Relaxed structures from a DFT study of the Si vacancy at the Si core of the Frank partial of vacancy type in SiC (P63mc)

They can include metastable forms and reference structures, such as a clean host or a free molecule. Learned potentials proposed many of the starting structures, and made any amorphous part.

The defect in the perfect supercell (C384Si383, charge -1, net moment 1 μB), relaxed in r2SCAN:
767
Lattice="15.992 -20.1532 0 15.992 20.1532 0 0 0 12.3107" pbc="T T T"
C 16.003 -18.315 0.044
Si 17.763 -17.658 0.02
C 17.768 -15.754 0.013
Si 15.993 -15.127 0.012
C 10.661 -13.226 0.002
C 15.993 -13.233 0.006
C 21.323 -13.232 0.003
Si 14.217 -12.601 0.004
Si 19.546 -12.602 0.004
C 8.884 -10.7 0.001
C 14.216 -10.704 0.003
C 19.548 -10.705 0.001
Si 10.661 -10.078 0.002
Si 15.993 -10.081 0.002
C 10.66 -8.188 0.003
C 15.993 -8.191 0.001
Si 7.1 -7.552 0.004
Si 12.436 -7.559 0.002
C 7.096 -5.658 0.01
C 12.435 -5.663 0.003
Si 5.31 -5.03 0.01
Si 10.655 -5.039 0.005
Si 15.992 -5.041 -0.001
C 10.653 -3.15 0.007
C 15.991 -3.152 0
C 5.277 -3.145 0.04
Si 3.464 -2.511 0.04
Si 8.871 -2.52 0.012
Si 14.212 -2.521 0.003
C 3.543 -0.625 0.027
C 8.879 -0.625 0.012
C 14.213 -0.626 0.003
C 30.159 -0.553 0.003
Si 5.316 -0.008 0.019
Si 10.655 -0.002 0.007
Si 15.991 -0.002 0
C 5.325 1.882 0.015
C 10.659 1.887 0.005
C 15.991 1.886 -0.001
C 26.652 1.892 -0.001
Si 7.1 2.515 0.009
Si 12.435 2.518 0.001
Si 28.431 2.522 0.005
C 7.106 4.411 0.005
C 12.438 4.413 -0.001
C 23.099 4.414 -0.001
C 28.428 4.417 0.006
Si 5.327 5.029 0.007
Si 10.661 5.038 0.001
Si 26.653 5.038 0.002
Si 24.876 7.559 0.001
Si 21.319 10.081 0.001
C 21.317 11.971 0.005
C 17.83 14.429 0.003
Si 15.99 20.057 0.043
C 15.169 14.567 1.45
Si 13.328 -15.12 1.546
Si 18.655 -15.125 1.548
C 13.328 -13.229 1.543
C 18.658 -13.233 1.544
Si 11.551 -12.597 1.541
Si 16.881 -12.602 1.544
C 11.55 -10.701 1.541
C 16.882 -10.705 1.542
C 22.214 -10.702 1.537
Si 7.994 -10.075 1.54
Si 13.327 -10.079 1.541
Si 18.659 -10.081 1.54
C 7.994 -8.186 1.541
C 13.326 -8.19 1.541
C 18.659 -8.191 1.537
C 23.994 -8.187 1.529
Si 9.769 -7.556 1.542
Si 15.103 -7.56 1.54
Si 20.437 -7.559 1.534
Si 25.774 -7.552 1.523
C 9.768 -5.662 1.544
C 15.102 -5.665 1.539
C 20.436 -5.664 1.531
C 25.774 -5.659 1.518
Si 7.987 -5.037 1.546
Si 13.324 -5.04 1.541
Si 18.659 -5.041 1.535
Si 23.998 -5.038 1.525
C 13.323 -3.151 1.542
C 18.658 -3.152 1.535
C 23.994 -3.149 1.527
C 29.401 -3.118 1.459
Si 11.543 -2.52 1.545
Si 16.88 -2.521 1.538
Si 22.217 -2.52 1.532
Si 27.593 -2.508 1.498
C 11.546 -0.625 1.545
C 16.879 -0.626 1.538
C 22.212 -0.625 1.534
C 27.54 -0.616 1.534
Si 13.323 -0.002 1.542
Si 18.657 -0.003 1.536
Si 23.991 -0.001 1.533
Si 29.306 0.025 1.538
C 7.993 1.887 1.548
C 13.325 1.887 1.54
C 18.656 1.886 1.536
C 23.988 1.888 1.536
Si 9.769 2.518 1.544
Si 15.102 2.518 1.538
Si 20.434 2.518 1.536
Si 25.766 2.52 1.538
C 4.439 4.404 1.548
C 9.772 4.414 1.54
C 15.103 4.412 1.536
C 20.434 4.412 1.537
C 25.764 4.416 1.541
Si 7.995 5.037 1.542
Si 13.326 5.039 1.537
Si 18.657 5.037 1.536
Si 23.988 5.038 1.539
C 7.997 6.926 1.539
C 13.328 6.927 1.534
C 18.657 6.924 1.536
C 23.987 6.927 1.539
Si 6.22 7.555 1.54
Si 11.554 7.564 1.534
Si 16.881 7.558 1.533
Si 22.21 7.559 1.538
C 16.882 9.45 1.528
C 11.559 9.46 1.529
C 22.21 9.453 1.538
Si 8.001 10.078 1.533
Si 13.339 10.093 1.524
Si 18.66 10.07 1.538
C 18.662 11.948 1.543
C 13.349 11.986 1.514
Si 15.133 12.642 1.494
Si 20.42 12.612 1.541
Si 13.381 15.152 1.479
Si 18.617 15.15 1.545
Si 15.107 -17.649 1.555
C 15.105 -15.748 1.55
C 2.493 -3.062 1.616
C 7.983 -3.149 1.551
Si 6.198 -2.519 1.557
C 0.927 -0.825 1.634
C 6.213 -0.625 1.557
Si 2.664 -0.033 1.574
Si 7.989 -0.003 1.551
C 2.656 1.865 1.561
C 29.313 1.908 1.552
Si 4.435 2.505 1.553
C 20.412 14.522 1.552
C 17.096 17.783 1.917
Si 26.68 -5.031 3.047
C 26.685 -3.144 3.043
C 15.998 11.983 3.049
Si 12.458 12.617 3.049
C 12.472 14.513 3.029
Si 16.041 15.18 3.005
C 16.142 17.108 2.967
Si 14.292 17.666 2.999
C 16.001 -18.284 3.09
Si 17.769 -17.645 3.095
C 17.769 -15.746 3.089
Si 15.993 -15.123 3.087
C 10.661 -13.225 3.08
C 15.993 -13.231 3.084
C 21.323 -13.23 3.08
Si 14.216 -12.599 3.082
Si 19.546 -12.601 3.082
C 8.884 -10.7 3.078
C 14.216 -10.703 3.08
C 19.548 -10.704 3.079
Si 10.661 -10.077 3.079
Si 15.993 -10.081 3.08
Si 21.326 -10.079 3.076
C 10.66 -8.188 3.08
C 15.993 -8.191 3.078
C 21.326 -8.19 3.072
Si 7.103 -7.554 3.08
Si 12.437 -7.558 3.08
Si 17.77 -7.56 3.076
Si 23.105 -7.557 3.068
C 7.102 -5.66 3.084
C 12.435 -5.663 3.08
C 17.769 -5.665 3.074
C 23.105 -5.663 3.064
Si 5.322 -5.032 3.088
Si 10.656 -5.039 3.082
Si 15.992 -5.041 3.077
Si 21.328 -5.04 3.069
C 10.655 -3.151 3.084
C 15.99 -3.152 3.077
C 21.325 -3.152 3.07
C 5.318 -3.147 3.097
Si 3.537 -2.509 3.117
Si 8.874 -2.52 3.088
Si 14.212 -2.521 3.08
Si 19.548 -2.521 3.073
Si 24.898 -2.518 3.058
C 3.563 -0.622 3.116
C 8.88 -0.625 3.09
C 14.213 -0.626 3.08
C 19.546 -0.626 3.075
C 24.879 -0.623 3.071
C 30.212 -0.604 3.069
Si 5.331 -0.002 3.1
Si 10.656 -0.002 3.085
Si 15.99 -0.002 3.078
Si 21.324 -0.002 3.073
Si 26.657 0.001 3.071
C 5.33 1.887 3.093
C 10.659 1.887 3.082
C 15.99 1.886 3.077
C 21.322 1.887 3.075
C 26.653 1.891 3.078
Si 7.105 2.518 3.087
Si 12.436 2.519 3.079
Si 17.768 2.518 3.075
Si 23.1 2.519 3.075
Si 28.43 2.526 3.086
C 7.107 4.413 3.082
C 12.438 4.414 3.076
C 17.768 4.412 3.075
C 23.099 4.414 3.077
C 28.428 4.42 3.086
Si 5.329 5.033 3.084
Si 10.661 5.04 3.077
Si 15.991 5.038 3.074
Si 21.323 5.037 3.076
Si 26.653 5.04 3.081
C 10.664 6.93 3.074
C 15.992 6.926 3.072
C 21.323 6.925 3.076
Si 8.887 7.56 3.076
Si 14.217 7.564 3.07
Si 19.547 7.556 3.075
Si 24.876 7.559 3.078
C 19.549 9.447 3.076
C 8.891 9.456 3.072
C 14.22 9.46 3.065
Si 10.671 10.085 3.067
Si 15.995 10.09 3.06
Si 21.321 10.081 3.075
C 10.676 11.974 3.06
C 21.32 11.971 3.076
Si 17.775 12.602 3.07
C 17.783 14.492 3.082
Si 16.006 20.126 3.107
Si 15.108 -17.647 4.63
C 15.105 -15.747 4.625
Si 13.328 -15.118 4.623
Si 18.656 -15.122 4.626
C 13.328 -13.228 4.621
C 18.658 -13.231 4.622
Si 11.551 -12.597 4.619
Si 16.881 -12.601 4.622
C 11.55 -10.701 4.619
C 16.882 -10.704 4.619
C 22.215 -10.702 4.614
Si 7.995 -10.076 4.617
Si 13.327 -10.079 4.619
Si 18.659 -10.081 4.617
C 7.995 -8.187 4.619
C 13.326 -8.19 4.619
C 18.659 -8.191 4.615
C 23.996 -8.186 4.605
Si 9.77 -7.557 4.62
Si 15.104 -7.56 4.617
Si 20.437 -7.559 4.611
Si 25.777 -7.552 4.598
C 9.769 -5.663 4.621
C 15.102 -5.665 4.617
C 20.436 -5.664 4.608
C 25.779 -5.658 4.588
Si 7.99 -5.039 4.624
Si 13.324 -5.04 4.619
Si 18.659 -5.041 4.612
Si 24 -5.038 4.598
C 7.988 -3.15 4.629
C 13.323 -3.152 4.62
C 18.657 -3.152 4.612
C 23.999 -3.149 4.597
C 29.373 -3.133 4.558
Si 6.208 -2.519 4.638
Si 11.543 -2.52 4.623
Si 16.88 -2.521 4.615
Si 22.219 -2.521 4.605
Si 27.576 -2.515 4.581
C 6.219 -0.624 4.639
C 11.546 -0.625 4.623
C 16.879 -0.626 4.616
C 22.212 -0.626 4.611
C 27.548 -0.621 4.608
Si 2.667 0.002 4.647
Si 7.992 -0.002 4.631
Si 13.323 -0.002 4.62
Si 18.657 -0.002 4.614
Si 23.991 -0.002 4.609
Si 29.326 0 4.614
C 2.667 1.889 4.638
C 7.994 1.888 4.626
C 13.325 1.887 4.618
C 18.656 1.886 4.614
C 23.987 1.888 4.613
C 29.32 1.889 4.622
Si 4.441 2.517 4.632
Si 9.77 2.519 4.621
Si 15.102 2.518 4.615
Si 20.434 2.518 4.613
Si 25.765 2.52 4.616
C 4.443 4.412 4.625
C 9.773 4.414 4.617
C 15.102 4.413 4.613
C 20.433 4.413 4.614
C 25.764 4.415 4.618
Si 7.995 5.037 4.62
Si 13.326 5.04 4.614
Si 18.656 5.037 4.614
Si 23.988 5.038 4.616
C 7.998 6.927 4.616
C 13.328 6.929 4.61
C 18.656 6.925 4.613
C 23.988 6.927 4.617
Si 6.22 7.556 4.618
Si 11.553 7.563 4.611
Si 16.88 7.561 4.608
Si 22.211 7.559 4.615
C 11.557 9.459 4.607
C 16.881 9.457 4.602
C 22.211 9.454 4.614
Si 8.002 10.078 4.61
Si 13.335 10.09 4.602
Si 18.659 10.079 4.61
C 13.341 11.981 4.593
C 18.66 11.966 4.612
Si 15.12 12.625 4.582
Si 20.434 12.599 4.618
C 15.133 14.535 4.558
C 20.436 14.491 4.626
Si 13.353 15.135 4.572
Si 18.661 15.117 4.626
Si 16.905 17.65 4.638
C 2.675 -3.149 4.655
C 0.895 -0.618 4.659
C 21.327 -8.19 6.149
Si 23.106 -7.557 6.144
C 23.106 -5.662 6.139
Si 21.328 -5.04 6.145
Si 26.667 -5.034 6.127
C 21.325 -3.152 6.144
C 26.668 -3.147 6.121
Si 19.548 -2.521 6.149
Si 24.888 -2.519 6.135
C 24.879 -0.624 6.146
Si 21.323 -0.002 6.15
Si 26.658 -0.002 6.147
C 15.992 6.926 6.148
Si 14.216 7.562 6.148
C 8.889 9.454 6.149
C 14.217 9.456 6.142
C 19.546 9.451 6.15
Si 10.667 10.081 6.145
Si 15.994 10.084 6.139
C 10.669 11.969 6.138
C 15.994 11.972 6.13
Si 12.449 12.605 6.131
C 12.451 14.499 6.115
Si 15.998 15.122 6.132
Si 14.225 17.636 6.133
C 15.992 -18.269 6.177
Si 17.768 -17.64 6.176
C 17.769 -15.743 6.167
Si 15.992 -15.125 6.167
C 10.662 -13.226 6.157
C 15.992 -13.232 6.162
C 21.324 -13.229 6.159
Si 14.216 -12.599 6.16
Si 19.546 -12.6 6.16
C 8.884 -10.701 6.156
C 14.216 -10.702 6.158
C 19.548 -10.704 6.156
Si 10.661 -10.078 6.157
Si 15.993 -10.081 6.158
Si 21.326 -10.079 6.153
C 10.661 -8.189 6.158
C 15.993 -8.191 6.156
Si 7.105 -7.556 6.159
Si 12.437 -7.559 6.158
Si 17.77 -7.56 6.154
C 7.106 -5.663 6.163
C 12.436 -5.663 6.158
C 17.77 -5.665 6.152
Si 5.326 -5.039 6.168
Si 10.657 -5.039 6.161
Si 15.992 -5.041 6.155
C 5.325 -3.151 6.18
C 10.655 -3.151 6.163
C 15.99 -3.152 6.155
Si 3.547 -2.521 6.197
Si 8.874 -2.52 6.17
Si 14.212 -2.521 6.158
C 3.551 -0.626 6.186
C 8.88 -0.625 6.17
C 14.213 -0.626 6.158
C 19.546 -0.626 6.152
C 30.208 -0.622 6.156
Si 5.325 -0.004 6.178
Si 10.656 -0.002 6.164
Si 15.99 -0.002 6.155
C 5.329 1.886 6.171
C 10.659 1.887 6.16
C 15.99 1.886 6.154
C 21.322 1.887 6.152
C 26.654 1.889 6.154
Si 7.104 2.517 6.165
Si 12.436 2.519 6.157
Si 17.768 2.518 6.153
Si 23.1 2.519 6.152
Si 28.433 2.517 6.161
C 7.107 4.413 6.16
C 12.438 4.414 6.153
C 17.767 4.412 6.152
C 23.099 4.414 6.154
C 28.431 4.413 6.161
Si 5.329 5.034 6.163
Si 10.661 5.039 6.155
Si 15.991 5.038 6.151
Si 21.322 5.037 6.153
Si 26.654 5.037 6.157
C 10.663 6.928 6.151
C 21.322 6.926 6.153
Si 8.886 7.559 6.154
Si 19.545 7.558 6.151
Si 24.877 7.558 6.156
Si 21.322 10.077 6.154
C 21.323 11.964 6.156
Si 17.771 12.599 6.15
C 17.772 14.49 6.157
C 15.997 17.006 6.166
Si 15.994 20.146 6.19
Si 15.105 -17.649 7.719
C 15.104 -15.748 7.708
Si 13.328 -15.119 7.7
Si 18.655 -15.124 7.706
C 13.328 -13.228 7.698
C 18.657 -13.232 7.7
Si 11.551 -12.597 7.697
Si 16.88 -12.603 7.701
C 11.55 -10.701 7.697
C 16.882 -10.706 7.697
C 22.214 -10.703 7.692
Si 7.995 -10.076 7.695
Si 13.327 -10.079 7.697
Si 18.659 -10.081 7.695
C 7.995 -8.188 7.697
C 13.326 -8.19 7.697
C 18.66 -8.191 7.692
C 23.993 -8.188 7.683
Si 9.771 -7.557 7.698
Si 15.103 -7.56 7.695
Si 20.438 -7.559 7.689
Si 25.772 -7.554 7.678
C 9.77 -5.663 7.699
C 15.102 -5.665 7.695
C 20.438 -5.664 7.686
C 25.771 -5.66 7.668
Si 7.991 -5.038 7.703
Si 13.324 -5.041 7.697
Si 18.66 -5.041 7.69
Si 23.995 -5.038 7.677
C 2.651 -3.157 7.73
C 7.985 -3.15 7.71
C 13.322 -3.151 7.698
C 18.659 -3.152 7.69
C 29.309 -3.15 7.655
C 23.99 -3.149 7.674
Si 6.2 -2.521 7.724
Si 11.542 -2.521 7.702
Si 16.881 -2.521 7.693
Si 22.215 -2.52 7.682
Si 27.541 -2.52 7.67
C 0.881 -0.637 7.731
C 6.211 -0.627 7.717
C 11.546 -0.626 7.702
C 16.88 -0.626 7.694
C 22.211 -0.625 7.687
C 27.539 -0.624 7.686
Si 2.654 -0.013 7.727
Si 7.987 -0.004 7.709
Si 13.323 -0.002 7.698
Si 18.657 -0.003 7.691
Si 23.989 -0.001 7.686
Si 29.32 -0.006 7.699
C 2.661 1.881 7.714
C 7.992 1.886 7.704
C 13.325 1.887 7.695
C 18.656 1.886 7.691
C 23.987 1.888 7.69
C 29.317 1.886 7.7
Si 4.436 2.512 7.71
Si 9.769 2.518 7.699
Si 15.102 2.518 7.693
Si 20.434 2.518 7.691
Si 25.766 2.519 7.692
C 4.441 4.409 7.702
C 9.772 4.413 7.695
C 15.103 4.412 7.691
C 20.433 4.412 7.692
C 25.764 4.415 7.695
Si 7.994 5.036 7.698
Si 13.326 5.038 7.691
Si 18.657 5.037 7.691
Si 23.988 5.037 7.693
C 7.997 6.925 7.694
C 13.327 6.926 7.687
C 18.657 6.924 7.689
C 23.988 6.926 7.694
Si 6.22 7.555 7.697
Si 11.551 7.559 7.689
Si 16.88 7.558 7.686
Si 22.211 7.557 7.693
C 11.551 9.452 7.685
C 16.881 9.45 7.68
C 22.212 9.451 7.693
Si 7.999 10.077 7.689
Si 13.329 10.079 7.682
Si 18.657 10.076 7.688
C 13.328 11.964 7.674
C 18.658 11.962 7.689
Si 15.106 12.595 7.671
Si 20.432 12.596 7.696
C 15.101 14.48 7.654
C 20.431 14.489 7.702
Si 13.33 15.116 7.663
Si 18.649 15.111 7.708
Si 16.866 17.622 7.748
C 17.767 -15.751 9.245
Si 15.992 -15.129 9.247
C 10.661 -13.226 9.235
C 15.992 -13.235 9.241
C 21.323 -13.231 9.237
Si 14.217 -12.601 9.238
Si 19.546 -12.602 9.238
C 8.884 -10.7 9.235
C 14.216 -10.704 9.236
C 19.548 -10.705 9.235
Si 10.661 -10.078 9.236
Si 15.993 -10.081 9.236
Si 21.325 -10.08 9.232
C 10.66 -8.188 9.237
C 15.993 -8.191 9.234
C 21.326 -8.19 9.228
Si 7.104 -7.556 9.236
Si 12.436 -7.559 9.236
Si 17.771 -7.56 9.231
Si 23.105 -7.557 9.223
C 7.105 -5.662 9.239
C 12.435 -5.663 9.236
C 17.77 -5.665 9.23
C 23.105 -5.662 9.219
Si 5.323 -5.037 9.244
Si 10.655 -5.039 9.239
Si 15.992 -5.041 9.232
Si 21.328 -5.04 9.224
Si 26.657 -5.035 9.209
C 10.652 -3.151 9.243
C 15.991 -3.152 9.233
C 21.326 -3.151 9.224
C 26.641 -3.148 9.205
Si 8.869 -2.521 9.25
Si 14.212 -2.521 9.236
Si 19.549 -2.521 9.228
Si 24.875 -2.519 9.215
C 8.878 -0.626 9.247
C 14.213 -0.626 9.236
C 19.546 -0.626 9.23
C 24.873 -0.623 9.224
C 30.194 -0.634 9.238
Si 10.655 -0.003 9.241
Si 15.991 -0.003 9.233
Si 21.324 -0.002 9.228
Si 26.651 0 9.225
C 5.324 1.881 9.248
C 10.658 1.887 9.238
C 15.991 1.886 9.232
C 21.322 1.887 9.229
C 26.652 1.891 9.231
Si 7.099 2.514 9.243
Si 12.435 2.518 9.235
Si 17.768 2.517 9.231
Si 23.1 2.518 9.23
Si 28.431 2.523 9.235
C 7.106 4.41 9.238
C 12.437 4.413 9.231
C 17.768 4.411 9.23
C 23.099 4.413 9.232
C 28.429 4.417 9.237
Si 5.327 5.031 9.241
Si 10.66 5.037 9.233
Si 15.992 5.037 9.229
Si 21.323 5.037 9.231
Si 26.653 5.038 9.235
C 10.662 6.925 9.229
C 15.992 6.924 9.226
C 21.323 6.925 9.231
Si 8.885 7.557 9.232
Si 14.215 7.558 9.226
Si 19.546 7.555 9.228
Si 24.876 7.558 9.234
C 14.215 9.449 9.221
C 19.548 9.446 9.225
C 8.886 9.451 9.227
Si 10.664 10.077 9.224
Si 15.994 10.073 9.219
Si 21.322 10.076 9.231
C 10.664 11.965 9.218
C 15.994 11.953 9.211
C 21.323 11.962 9.233
Si 12.443 12.597 9.214
Si 17.768 12.592 9.23
C 12.437 14.49 9.202
C 17.763 14.483 9.239
Si 15.975 15.097 9.21
Si 14.192 17.62 9.212
C 15.99 -18.292 9.26
Si 17.762 -17.653 9.257
C 5.3 -3.15 9.262
Si 3.494 -2.53 9.298
C 3.536 -0.635 9.266
Si 5.311 -0.011 9.257
C 15.94 16.966 9.257
Si 15.991 20.104 9.291
C 29.279 -3.154 10.722
Si 27.532 -2.52 10.746
Si 15.101 12.583 10.748
C 15.086 14.449 10.718
Si 13.332 15.118 10.741
Si 15.111 -17.666 10.8
C 15.107 -15.758 10.789
Si 13.33 -15.124 10.779
Si 18.654 -15.128 10.783
C 13.329 -13.231 10.776
C 18.657 -13.234 10.778
Si 11.551 -12.598 10.774
Si 16.881 -12.603 10.778
C 11.55 -10.702 10.774
C 16.882 -10.705 10.774
C 22.214 -10.703 10.771
Si 7.993 -10.075 10.774
Si 13.327 -10.08 10.774
Si 18.659 -10.081 10.773
C 7.992 -8.187 10.776
C 13.326 -8.19 10.774
C 18.66 -8.191 10.77
C 23.992 -8.188 10.762
Si 9.768 -7.556 10.776
Si 15.103 -7.56 10.773
Si 20.438 -7.559 10.767
Si 25.772 -7.554 10.758
C 9.766 -5.662 10.778
C 15.102 -5.665 10.772
C 20.437 -5.664 10.764
C 25.771 -5.66 10.753
Si 7.984 -5.038 10.781
Si 13.324 -5.04 10.774
Si 18.66 -5.041 10.768
Si 23.995 -5.037 10.759
C 2.595 -3.164 10.836
C 13.323 -3.151 10.775
C 18.658 -3.152 10.768
C 7.973 -3.15 10.79
C 23.991 -3.149 10.76
Si 6.181 -2.522 10.802
Si 11.543 -2.52 10.779
Si 16.881 -2.521 10.771
Si 22.215 -2.52 10.764
C 0.863 -0.705 10.83
C 6.209 -0.628 10.793
C 11.546 -0.626 10.779
C 16.88 -0.626 10.771
C 22.211 -0.625 10.767
C 27.531 -0.622 10.761
Si 2.622 -0.042 10.806
Si 7.985 -0.005 10.785
Si 13.323 -0.002 10.775
Si 18.657 -0.003 10.769
Si 23.989 -0.001 10.766
Si 29.304 0.016 10.769
C 2.654 1.867 10.793
C 7.991 1.885 10.781
C 13.325 1.887 10.773
C 18.657 1.886 10.769
C 23.987 1.888 10.769
C 29.312 1.901 10.772
Si 4.428 2.503 10.787
Si 9.768 2.517 10.777
Si 15.102 2.518 10.771
Si 20.434 2.517 10.769
Si 25.766 2.52 10.771
C 4.439 4.404 10.78
C 9.772 4.412 10.773
C 15.103 4.412 10.769
C 20.434 4.412 10.77
C 25.764 4.416 10.773
Si 7.994 5.035 10.775
Si 13.326 5.037 10.77
Si 18.657 5.036 10.769
Si 23.988 5.038 10.771
C 7.997 6.925 10.772
C 13.327 6.925 10.767
C 18.658 6.923 10.768
C 23.987 6.927 10.772
Si 6.22 7.554 10.774
Si 11.55 7.557 10.767
Si 16.881 7.556 10.765
Si 22.21 7.559 10.771
C 11.549 9.448 10.762
C 16.882 9.446 10.76
C 22.21 9.454 10.772
Si 7.999 10.076 10.767
Si 13.326 10.074 10.76
Si 18.659 10.07 10.763
C 18.663 11.949 10.761
C 13.323 11.953 10.754
Si 20.432 12.597 10.771
C 20.439 14.487 10.773
Si 18.66 15.115 10.786
Si 16.618 17.413 11.004
Si 16.116 15.17 12.146
Si 14.292 17.73 12.169
Si 21.325 -10.079 12.309
C 21.326 -8.19 12.306
Si 17.77 -7.56 12.309
Si 23.105 -7.557 12.301
C 17.77 -5.665 12.307
C 23.104 -5.662 12.299
Si 21.328 -5.04 12.303
Si 26.668 -5.033 12.29
C 21.325 -3.151 12.304
C 26.66 -3.145 12.294
Si 19.548 -2.521 12.307
Si 24.886 -2.518 12.3
C 19.546 -0.626 12.308
C 24.876 -0.623 12.304
Si 21.324 -0.002 12.306
Si 26.656 0.001 12.304
C 21.322 1.887 12.308
Si 17.768 2.518 12.308
Si 23.1 2.518 12.308
C 17.768 4.412 12.308
Si 15.992 5.037 12.307
Si 21.323 5.037 12.309
C 10.663 6.927 12.309
C 15.992 6.924 12.305
C 21.323 6.925 12.309
Si 8.886 7.558 12.309
Si 14.216 7.559 12.305
Si 19.546 7.556 12.307
C 19.546 9.448 12.306
C 8.888 9.453 12.306
C 14.218 9.451 12.299
Si 10.667 10.081 12.301
Si 15.995 10.077 12.298
C 10.668 11.968 12.296
C 16.004 11.958 12.286
Si 12.448 12.605 12.29
Si 17.788 12.575 12.307
C 12.45 14.498 12.283
